Relaxed crystal structures

Zr5Sn3Ge (P63/mcm), relaxed in PBE:
{"group": "P6_3/mcm", "cell": {"a": 8.721, "c": 5.909}, "sites": [["Zr", "4d", "1/3", "2/3", 0], ["Zr", "6g", 0.263, 0, 0.25], ["Ge", "2b", 0, 0, 0], ["Sn", "6g", 0.6071, 0, 0.25]]}

Zr5Ge3Si (P63/mcm), relaxed in r2SCAN:
{"group": "P6_3/mcm", "cell": {"a": 8.303, "c": 5.692}, "sites": [["Zr", "4d", "1/3", "2/3", 0], ["Zr", "6g", 0.2678, 0, 0.25], ["Si", "2b", 0, 0, 0], ["Ge", "6g", 0.6079, 0, 0.25]]}
